Relaxed surfaces of TiV6W5 (Immm)

Miller indices refer to the conventional cell with roughly a = 4.4 Å, b = 6.2 Å, c = 13.1 Å. A slab's termination, or an adsorbate's site, needn't be the most stable one. Unless it was free, the lattice is the bulk crystal's, which may come from another functional.

A (100) slab (4 Ti, 24 V and 20 W atoms, net moment 13.4 μB), relaxed in r2SCAN:
48
Lattice="6.1485 0 0 0 13.0699 0 0 0 21.2393" pbc="T T F"
Ti 3.074 6.535 7.265
W 3.074 2.123 7.443
V 1.494 4.241 7.44
V 4.654 4.241 7.44
W 0 6.535 7.428
V 1.494 8.829 7.44
V 4.654 8.829 7.44
W 3.074 10.947 7.443
V 1.581 0 7.471
V 4.568 0 7.471
W 0 2.078 7.48
W 0 10.992 7.48
V 1.504 6.535 9.44
V 4.644 6.535 9.44
W 0 4.322 9.518
W 3.074 4.367 9.48
W 0 8.748 9.518
W 3.074 8.703 9.48
Ti 0 0 9.605
W 3.074 0 9.589
V 1.547 2.171 9.564
V 4.601 2.171 9.564
V 1.547 10.899 9.564
V 4.601 10.899 9.564
Ti 3.074 6.535 11.634
W 3.074 2.213 11.721
V 1.527 4.364 11.675
V 4.622 4.364 11.675
W 0 6.535 11.651
V 1.527 8.706 11.675
V 4.622 8.706 11.675
W 3.074 10.857 11.721
V 1.57 0 11.799
V 4.578 0 11.799
W 0 2.168 11.759
W 0 10.902 11.759
W 3.074 0 13.812
V 1.58 2.294 13.799
V 4.568 2.294 13.799
W 0 4.412 13.796
W 3.074 4.457 13.759
V 1.493 6.535 13.769
V 4.655 6.535 13.769
W 3.074 8.613 13.759
W 0 8.658 13.796
V 1.58 10.776 13.799
V 4.568 10.776 13.799
Ti 0 0 13.974

A (100) slab with H added as an adsorbate (1 H, 4 Ti, 24 V and 20 W atoms, net moment 10.3 μB), relaxed in r2SCAN with the first 24 atoms held:
49
Lattice="6.1485 0 0 0 13.0699 0 0 0 21.2393" pbc="T T F"
Ti 3.074 6.535 6.015
V 1.581 0 6.221
V 4.568 0 6.221
W 0 2.078 6.23
W 3.074 2.123 6.193
V 1.494 4.241 6.19
V 4.654 4.241 6.19
W 0 6.535 6.178
V 1.494 8.829 6.19
V 4.654 8.829 6.19
W 3.074 10.947 6.193
W 0 10.992 6.23
W 3.074 4.367 8.23
V 1.504 6.535 8.19
V 4.644 6.535 8.19
W 3.074 8.703 8.23
W 3.074 0 8.339
V 1.547 2.171 8.314
V 4.601 2.171 8.314
W 0 4.322 8.268
W 0 8.748 8.268
V 1.547 10.899 8.314
V 4.601 10.899 8.314
Ti 0 0 8.355
V 1.527 4.364 10.42
V 4.621 4.361 10.424
Ti 3.074 6.534 10.38
W 6.145 6.535 10.396
V 1.522 8.703 10.419
V 4.618 8.709 10.427
V 4.589 0.004 10.534
W 0 2.166 10.504
W 3.078 2.206 10.474
W 3.067 10.863 10.475
W 6.147 10.903 10.507
V 1.565 0.006 10.551
V 1.57 2.32 12.545
V 4.563 2.281 12.546
W 6.142 4.415 12.544
W 3.07 4.454 12.51
V 1.488 6.533 12.513
V 4.65 6.526 12.516
W 3.059 8.613 12.504
W 6.141 8.658 12.544
V 1.569 10.759 12.548
W 3.042 0.018 12.593
V 4.56 10.775 12.557
Ti 6.123 0.006 12.733
H 1.639 12.289 13.652

A (100) slab with H added as an adsorbate (1 H, 4 Ti, 24 V and 20 W atoms, net moment 9.5 μB), relaxed in r2SCAN with the first 24 atoms held:
49
Lattice="6.1485 0 0 0 13.0699 0 0 0 21.2393" pbc="T T F"
Ti 3.074 6.535 6.015
V 1.581 0 6.221
V 4.568 0 6.221
W 0 2.078 6.23
W 3.074 2.123 6.193
V 1.494 4.241 6.19
V 4.654 4.241 6.19
W 0 6.535 6.178
V 1.494 8.829 6.19
V 4.654 8.829 6.19
W 3.074 10.947 6.193
W 0 10.992 6.23
W 3.074 4.367 8.23
V 1.504 6.535 8.19
V 4.644 6.535 8.19
W 3.074 8.703 8.23
W 3.074 0 8.339
V 1.547 2.171 8.314
V 4.601 2.171 8.314
W 0 4.322 8.268
W 0 8.748 8.268
V 1.547 10.899 8.314
V 4.601 10.899 8.314
Ti 0 0 8.355
V 1.525 4.362 10.416
V 4.624 4.362 10.416
W 0 6.531 10.4
Ti 3.074 6.532 10.378
V 1.525 8.703 10.429
V 4.624 8.703 10.429
W 0 2.168 10.503
W 3.074 2.219 10.465
W 0 10.894 10.508
W 3.074 10.853 10.476
V 1.567 0 10.55
V 4.581 0 10.55
V 1.588 2.304 12.538
V 4.56 2.304 12.538
W 3.074 4.441 12.513
V 1.487 6.509 12.514
V 4.661 6.509 12.514
W 3.074 8.583 12.501
W 3.074 0.025 12.561
W 0 4.399 12.553
W 0 8.666 12.552
V 1.582 10.758 12.57
V 4.567 10.758 12.57
Ti 0 0.029 12.722
H 3.074 11.499 13.607

A (100) slab with H added as an adsorbate (1 H, 4 Ti, 24 V and 20 W atoms, net moment 10.7 μB), relaxed in r2SCAN with the first 24 atoms held:
49
Lattice="6.1485 0 0 0 13.0699 0 0 0 21.2393" pbc="T T F"
Ti 3.074 6.535 6.015
V 1.581 0 6.221
V 4.568 0 6.221
W 0 2.078 6.23
W 3.074 2.123 6.193
V 1.494 4.241 6.19
V 4.654 4.241 6.19
W 0 6.535 6.178
V 1.494 8.829 6.19
V 4.654 8.829 6.19
W 3.074 10.947 6.193
W 0 10.992 6.23
W 3.074 4.367 8.23
V 1.504 6.535 8.19
V 4.644 6.535 8.19
W 3.074 8.703 8.23
W 3.074 0 8.339
V 1.547 2.171 8.314
V 4.601 2.171 8.314
W 0 4.322 8.268
W 0 8.748 8.268
V 1.547 10.899 8.314
V 4.601 10.899 8.314
Ti 0 0 8.355
V 1.525 4.364 10.427
V 4.623 4.364 10.427
W 0 6.528 10.392
Ti 3.074 6.526 10.385
V 1.527 8.705 10.43
V 4.622 8.705 10.43
V 1.568 0.004 10.544
V 4.58 0.004 10.544
W 0 2.172 10.506
W 3.074 2.215 10.468
W 0 10.905 10.507
W 3.074 10.864 10.471
W 3.074 4.41 12.516
V 1.493 6.521 12.546
V 4.655 6.521 12.546
W 3.074 8.621 12.511
W 0 8.674 12.541
V 1.576 10.788 12.543
V 4.572 10.788 12.543
W 3.074 0.006 12.552
V 1.576 2.289 12.551
V 4.572 2.289 12.551
W 0 4.42 12.56
Ti 0 0.009 12.715
H 3.074 7.001 13.565

A (100) slab with OH added as an adsorbate (1 H, 1 O, 4 Ti, 24 V and 20 W atoms, net moment 7.2 μB), relaxed in r2SCAN with the first 24 atoms held:
50
Lattice="6.1485 0 0 0 13.0699 0 0 0 21.2393" pbc="T T F"
Ti 3.074 6.535 6.015
V 1.581 0 6.221
V 4.568 0 6.221
W 0 2.078 6.23
W 3.074 2.123 6.193
V 1.494 4.241 6.19
V 4.654 4.241 6.19
W 0 6.535 6.178
V 1.494 8.829 6.19
V 4.654 8.829 6.19
W 3.074 10.947 6.193
W 0 10.992 6.23
W 3.074 4.367 8.23
V 1.504 6.535 8.19
V 4.644 6.535 8.19
W 3.074 8.703 8.23
W 3.074 0 8.339
V 1.547 2.171 8.314
V 4.601 2.171 8.314
W 0 4.322 8.268
W 0 8.748 8.268
V 1.547 10.899 8.314
V 4.601 10.899 8.314
Ti 0 0 8.355
V 1.524 4.355 10.432
V 4.624 4.355 10.432
W 0 6.539 10.399
Ti 3.074 6.528 10.389
V 1.526 8.706 10.419
V 4.623 8.706 10.419
V 1.565 0.005 10.539
V 4.583 0.005 10.539
W 0 2.174 10.504
W 3.074 2.212 10.459
W 3.074 10.85 10.463
W 0 10.905 10.502
W 3.074 4.404 12.528
W 0 4.464 12.549
V 1.481 6.546 12.514
V 4.667 6.546 12.513
W 3.074 8.638 12.524
W 0 8.683 12.55
V 1.584 10.762 12.54
V 4.565 10.762 12.54
W 3.074 13.057 12.517
V 1.6 2.268 12.592
V 4.548 2.268 12.592
Ti 0 13.031 12.759
O -0.001 1.793 13.841
H 6.147 1.923 14.796

A (100) slab with OH added as an adsorbate (1 H, 1 O, 4 Ti, 24 V and 20 W atoms, net moment 8.4 μB), relaxed in r2SCAN with the first 24 atoms held:
50
Lattice="6.1485 0 0 0 13.0699 0 0 0 21.2393" pbc="T T F"
Ti 3.074 6.535 6.015
V 1.581 0 6.221
V 4.568 0 6.221
W 0 2.078 6.23
W 3.074 2.123 6.193
V 1.494 4.241 6.19
V 4.654 4.241 6.19
W 0 6.535 6.178
V 1.494 8.829 6.19
V 4.654 8.829 6.19
W 3.074 10.947 6.193
W 0 10.992 6.23
W 3.074 4.367 8.23
V 1.504 6.535 8.19
V 4.644 6.535 8.19
W 3.074 8.703 8.23
W 3.074 0 8.339
V 1.547 2.171 8.314
V 4.601 2.171 8.314
W 0 4.322 8.268
W 0 8.748 8.268
V 1.547 10.899 8.314
V 4.601 10.899 8.314
Ti 0 0 8.355
V 1.523 4.369 10.417
V 4.617 4.366 10.42
Ti 3.072 6.537 10.381
W 6.143 6.539 10.395
V 1.526 8.702 10.411
V 4.622 8.713 10.42
W 3.067 2.208 10.479
W 6.147 2.172 10.514
W 0.004 10.902 10.496
W 3.077 10.864 10.471
V 4.591 13.065 10.526
V 1.565 13.065 10.561
V 4.547 2.309 12.524
W 6.138 4.422 12.545
W 3.054 4.457 12.51
V 1.481 6.552 12.514
V 4.645 6.563 12.522
W 3.067 8.631 12.52
V 1.572 10.715 12.527
V 4.564 10.799 12.546
V 1.561 2.36 12.587
W 6.137 8.666 12.551
W 3.077 13.041 12.605
Ti 6.085 13.066 12.739
O 1.468 0.786 13.91
H 1.562 0.882 14.864
